Relaxed surfaces of Th6MgNi4N11 (Immm)

Miller indices refer to the conventional cell with roughly a = 3.9 Å, b = 3.5 Å, c = 43.7 Å. A slab's termination, or an adsorbate's site, needn't be the most stable one. Unless it was free, the lattice is the bulk crystal's, which may come from another functional.

A (001) slab (2 Mg, 22 N, 8 Ni and 12 Th atoms), relaxed in r2SCAN+rVV10 with the first 24 atoms held:
44
Lattice="3.8942 0 0 0 6.8108 0 0 0 37.6158" pbc="T T F"
Th 1.947 1.703 13.701
Th 1.947 5.108 13.701
N 0 0 13.781
N 0 3.405 13.781
Ni 0 0 15.701
N 1.947 0 15.71
Ni 0 3.405 15.701
N 1.947 3.405 15.71
Th 1.947 1.703 17.429
Th 1.947 5.108 17.429
N 0 0 17.736
N 0 3.405 17.736
N 1.947 1.703 19.879
N 1.947 5.108 19.879
Th 0 0 20.187
Th 0 3.405 20.187
N 0 1.703 21.906
Ni 1.947 1.703 21.915
N 0 5.108 21.906
Ni 1.947 5.108 21.915
N 1.947 1.703 23.835
N 1.947 5.108 23.835
Th 0 0 23.915
Th 0 3.405 23.915
Mg 0 0.001 7.786
N 1.947 0.001 8.033
N 0 3.404 9.785
Th 1.947 1.654 9.925
Th 1.947 5.157 9.925
N 0 6.81 9.975
N 1.947 0 11.792
Ni 0 3.405 11.755
N 1.947 3.406 11.816
Ni 0 0 11.854
N 0 1.702 25.824
Ni 1.947 1.703 25.761
N 0 5.107 25.799
Ni 1.947 5.109 25.861
N 1.947 1.704 27.64
Th 0 0.048 27.691
Th 0 3.357 27.69
N 1.947 5.109 27.831
N 0 1.701 29.583
Mg 1.947 1.702 29.83

A (001) slab (1 Mg, 11 N, 4 Ni and 6 Th atoms), relaxed in r2SCAN+rVV10 with the first 10 atoms held:
22
Lattice="3.4054 0 0 0 3.8942 0 0 0 35.4726" pbc="T T F"
Ni 0 0 13.729
N 0 1.947 13.72
N 0 0 15.617
Th 1.703 1.947 15.649
Mg 0 0 17.736
N 0 1.947 17.736
Th 1.703 1.947 19.824
N 0 0 19.855
Ni 0 0 21.744
N 0 1.947 21.753
N 0 0 7.851
Th 1.703 1.947 8.105
N 0 1.947 9.781
Ni 0 0 9.852
N 0 0 11.78
Th 1.703 1.947 11.856
Th 1.703 1.947 23.617
N 0 0 23.693
Ni 0 0 25.621
N 0 1.947 25.692
Th 1.703 1.947 27.368
N 0 0 27.621

A (110) slab (5 Mg, 55 N, 20 Ni and 30 Th atoms, net moment 0.3 μB), relaxed in r2SCAN+rVV10 with the first 27 atoms held:
110
Lattice="5.1731 0 0 -2.5866 21.9958 0 0 0 28.4374" pbc="T T F"
N 2.155 0 12.937
N 2.155 4.017 12.937
N 2.155 7.9 12.937
N -0.431 14.096 12.937
N -0.431 17.979 12.937
Mg 3.621 0 14.219
Th 1.035 2.087 14.219
N 3.621 2.119 14.219
Ni 3.621 4.007 14.219
Th 1.035 5.891 14.219
N 3.621 5.971 14.219
Ni 3.621 7.891 14.219
Th 1.035 9.619 14.219
N 3.621 9.926 14.219
N 1.035 12.069 14.219
Th 3.621 12.377 14.219
Ni 1.035 14.105 14.219
N 1.035 16.025 14.219
Th -1.552 16.105 14.219
Ni 1.035 17.989 14.219
Th -1.552 19.908 14.219
N 1.035 19.877 14.219
N 5.087 0 15.5
N -0.086 4.017 15.5
N -0.086 7.9 15.5
N 2.5 14.096 15.5
N 2.5 17.979 15.5
N -1.285 17.899 8.164
N 0.876 0.049 9.022
Mg 2.911 0.004 9.016
N 2.845 2.302 8.963
Th -2.166 19.766 9.025
Th 0.446 2.189 9.102
Ni 2.916 4.118 9.091
N 2.703 6.049 9.148
Th 0.594 9.69 9.1
N 0.418 12.007 9.143
Th 3.174 12.311 9.117
Th 3.014 16.127 9.127
Ni 0.312 17.913 9.114
Ni 2.923 7.906 9.163
N 2.995 9.97 9.166
Ni 0.412 14.088 9.176
N 0.273 15.893 9.181
N 0.407 19.824 9.159
Th 0.398 5.953 9.253
N 4.505 4.124 10.344
N -0.578 7.922 10.272
N 2.01 13.971 10.295
N 1.845 17.822 10.372
N 3.89 0.078 10.808
Mg -1.876 21.99 11.378
N 0.726 2.135 11.49
N 0.781 9.932 11.535
Th 3.267 2.076 11.639
Ni 0.731 4.037 11.616
N 0.669 5.996 11.632
Ni 0.769 7.922 11.61
Th 3.362 9.587 11.626
N 3.383 12.039 11.557
Th 0.771 12.395 11.641
Ni 3.344 14.074 11.626
Ni -1.909 17.978 11.649
N -1.923 19.869 11.566
Th 0.672 19.952 11.605
Th 3.285 5.888 11.709
N -1.874 16.005 11.663
Th 0.703 16.117 11.669
N 1.466 2.093 16.749
Th 4.023 2.235 16.727
Ni 1.436 4.021 16.739
Ni -1.173 17.97 16.741
Th 1.439 19.766 16.683
Th 3.934 5.943 16.793
N 1.357 5.978 16.784
Ni 1.367 7.915 16.774
Th 3.925 9.633 16.844
N 1.34 9.929 16.78
N -1.229 12.092 16.805
Th 1.339 12.369 16.841
Ni -1.216 14.088 16.774
N -1.242 16.015 16.804
Th 1.364 16.052 16.769
N -1.113 19.902 16.819
Mg 1.318 0.013 16.965
N 2.85 3.949 17.998
N 0.235 17.978 17.964
N 2.744 8.005 18.095
N 0.202 14.143 18.099
N -0.56 21.893 18.952
N 4.423 1.928 19.086
N 4.213 5.953 19.113
N 1.727 12.121 19.248
Ni 1.745 17.935 19.211
Th -0.936 19.707 19.223
N 1.872 19.939 19.153
Th 1.652 2.261 19.318
Ni 4.351 4.042 19.272
Ni -0.868 7.868 19.331
N -0.878 9.925 19.268
Ni 1.776 14.161 19.318
Th -0.927 15.95 19.304
N 1.804 16.116 19.282
Th 1.585 5.973 19.387
Th -1.007 12.33 19.434
Mg 1.476 21.945 19.403
Th 1.578 9.641 19.456
N 0.71 4.045 20.254
N 0.695 7.848 20.324
N 3.383 14.183 20.304

A (112) slab (5 Mg, 55 N, 20 Ni and 30 Th atoms, net moment 0.8 μB), relaxed in r2SCAN+rVV10 with the first 39 atoms held:
110
Lattice="5.1731 0 0 -0.3449 22.1447 0 0 0 28.1512" pbc="T T F"
Th 0.345 1.777 12.031
N 2.931 1.808 12.034
N 4.052 13.852 12.148
Ni 2.931 3.684 12.253
Th 0.345 5.554 12.471
N 2.931 5.634 12.48
N 4.052 17.71 12.597
Ni 2.931 7.541 12.702
Th 0.345 9.257 12.902
N 2.931 9.563 12.938
N 4.052 21.7 13.062
N 0.345 11.692 13.186
Th 2.931 11.997 13.222
Ni 0.345 13.714 13.422
N 4.397 3.544 13.527
N 0.345 15.621 13.644
Th 2.931 15.7 13.653
Ni 0.345 17.571 13.871
N 4.397 7.402 13.977
N 0.345 19.447 14.09
Th 2.931 19.478 14.094
Mg 0.345 21.551 14.335
N 0.69 1.511 14.581
Th 3.276 1.48 14.577
N 1.811 13.556 14.694
Ni 0.69 3.387 14.799
N 0.69 5.337 15.026
Th 3.276 5.257 15.017
N 1.811 17.413 15.143
Ni 0.69 7.244 15.249
Th 3.276 8.961 15.449
N 0.69 9.266 15.484
N 1.811 21.403 15.608
N 3.276 11.395 15.732
Th 0.69 11.7 15.768
Ni 3.276 13.417 15.968
N 2.155 3.248 16.073
N 3.276 15.324 16.19
Th 0.69 15.403 16.2
Th 5.012 9.852 7.92
N 2.172 10.359 8.003
Th 2.436 12.559 8.122
N 4.832 12.207 8.187
Ni 4.803 14.302 8.395
N 4.587 16.143 8.573
Th 2.279 16.217 8.719
N 3.619 4.162 8.78
Ni 4.816 18.06 8.774
N 3.826 8.081 8.915
N 4.75 19.882 8.872
Th 2.346 19.971 9.012
Mg 5.155 0.007 9.209
N 2.769 22.1 9.212
Th 2.672 2.228 9.464
N 1.265 14.178 9.548
N 0.047 2.114 9.574
Ni 0.002 4.012 9.721
Th 2.775 5.918 9.896
N 1.229 17.902 10.004
Ni 0.055 7.825 10.141
N 0.036 5.952 10.177
Th 2.623 9.559 10.302
N 0.064 9.894 10.295
N 2.639 12.032 10.548
Th 0.056 12.331 10.641
Ni 2.642 13.997 10.848
N 1.539 3.886 10.972
N 0.618 21.878 10.982
N 2.574 15.907 11.08
Th 0.004 15.991 11.163
Ni 2.623 17.846 11.289
N 1.514 7.787 11.45
N 2.621 19.746 11.387
Th -0.009 19.794 11.542
Mg 2.613 21.888 11.528
Ni 3.34 17.273 16.37
N 2.092 7.114 16.583
Th 0.751 19.05 16.571
N 3.367 19.183 16.603
Th 1.101 1.328 17.055
Mg 3.219 21.216 17.068
N 3.765 1.175 17.198
N 4.675 13.161 17.227
Ni 3.652 3.113 17.344
Th 1.029 5 17.44
N 3.65 5.05 17.595
N 4.76 17.198 17.621
Ni 3.592 7.034 17.844
N 3.595 8.986 17.913
Th 0.893 8.735 18.043
N 1.015 11.082 18.172
Th 3.495 11.379 18.375
Ni 1.037 13.152 18.482
N 0.948 15.07 18.502
N 5.058 3.044 18.627
Th 3.507 15.023 18.77
Ni 1.089 16.948 18.892
N 1.157 19.04 18.954
N 5.028 6.84 19.124
Th 3.561 18.693 19.147
N 3.925 21.071 19.065
N 1.513 0.823 19.43
N 2.596 13.051 19.463
Mg 0.791 20.961 19.49
Th 3.899 1.062 19.59
Ni 1.5 2.758 19.815
Th 3.973 4.773 19.929
N 2.627 16.814 19.867
Ni 1.206 6.12 20.076
N 1.769 4.465 20.347

A (114) slab (5 Mg, 55 N, 20 Ni and 30 Th atoms, net moment 2.2 μB), relaxed in r2SCAN+rVV10 with the first 42 atoms held:
110
Lattice="5.1731 0 0 1.8969 22.5854 0 0 0 28.0139" pbc="T T F"
N 5.518 11.172 11.798
Th 2.931 11.472 11.868
N 4.052 17.219 11.891
N 0.69 0.9 12.036
Th 3.276 0.869 12.029
N 4.397 6.821 12.1
Ni 5.518 13.155 12.26
Ni 0.69 2.739 12.465
N 5.518 15.025 12.696
Th 2.931 15.103 12.714
N 4.052 21.131 12.803
Th 3.276 4.573 12.892
N 0.69 4.651 12.91
Ni 5.518 16.937 13.142
Ni 0.69 6.521 13.346
N 1.811 12.855 13.506
Th 2.931 18.807 13.578
N 5.518 18.776 13.57
N 2.155 2.457 13.715
Th 3.276 8.204 13.738
N 5.863 8.503 13.808
Mg 5.518 20.84 14.051
N 3.276 10.591 14.295
Th 5.863 10.89 14.364
N 1.811 16.637 14.388
Th 1.035 0.287 14.525
N 3.621 0.318 14.532
N 2.155 6.239 14.596
Ni 3.276 12.573 14.757
Ni 3.621 2.157 14.961
N 3.276 14.443 15.193
Th 5.863 14.521 15.211
N 1.811 20.549 15.3
Th 1.035 3.991 15.389
N 3.621 4.069 15.407
Ni 3.276 16.355 15.638
Ni 3.621 5.939 15.843
N 4.742 12.273 16.003
N 3.276 18.194 16.067
Th 5.863 18.225 16.074
N 5.087 1.875 16.211
Th 1.035 7.622 16.235
N 4.749 6.007 8.023
Th 2.559 5.583 8.094
N 4.83 20.118 8.087
Ni 5.321 18.469 8.378
Ni 5.17 7.673 8.469
Th 2.528 19.947 8.49
Th 2.792 9.433 8.765
N 6.205 13.988 8.843
N 1.483 3.69 8.873
N 5.173 9.632 8.903
Mg 4.901 22.059 9.011
N 2.819 22.009 9.058
Th 5.313 12.042 9.294
N 6.424 17.56 9.329
N 2.624 11.625 9.378
Th 0.507 1.627 9.521
N 1.678 7.406 9.469
N 3.027 1.479 9.627
Ni 2.601 13.72 9.802
Ni 2.968 3.308 10.001
Th 5.315 15.565 10.187
N 2.884 5.248 10.419
Th 5.488 5.188 10.442
N 2.691 15.497 10.44
Ni 2.653 17.421 10.49
Ni 2.969 7.138 10.837
N 2.694 19.359 10.781
N 5.792 21.526 10.793
N 4.142 13.327 10.961
N 4.468 3.133 11.227
Th 5.563 8.801 11.2
N 2.969 9.091 11.216
Th 5.208 19.403 11.157
Mg 2.632 21.486 11.266
N 3.587 7.949 16.295
Mg 3.221 20.231 16.72
N 0.997 10.02 16.894
Th 3.572 10.311 16.899
N 4.683 16.076 16.912
Th 5.897 22.51 16.923
N 5 5.778 17.148
N 3.35 22.318 17.166
Ni 6.168 11.989 17.272
Ni 1.387 1.691 17.575
N 1.287 3.588 17.687
Th 3.66 13.911 17.668
N 6.235 13.932 17.7
Th 3.85 3.571 17.931
Ni 6.225 15.848 18.076
Ni 1.373 5.381 18.315
N 6.26 17.825 18.397
Th 3.465 17.463 18.529
N 2.931 1.47 18.626
N 2.315 11.739 18.625
N 1.34 7.489 18.727
N 3.883 19.817 18.7
Th 3.823 7.083 18.811
N 3.968 9.489 19.204
N 2.503 15.437 19.231
Mg 5.875 19.628 19.21
N 2.944 5.136 19.283
Th 1.177 9.691 19.325
Th 3.463 21.895 19.469
Ni 3.991 11.449 19.632
N 6.395 21.515 19.566
Ni 3.963 0.653 19.806
Th 1.41 13.521 20.016
N 4.398 13.137 20.058
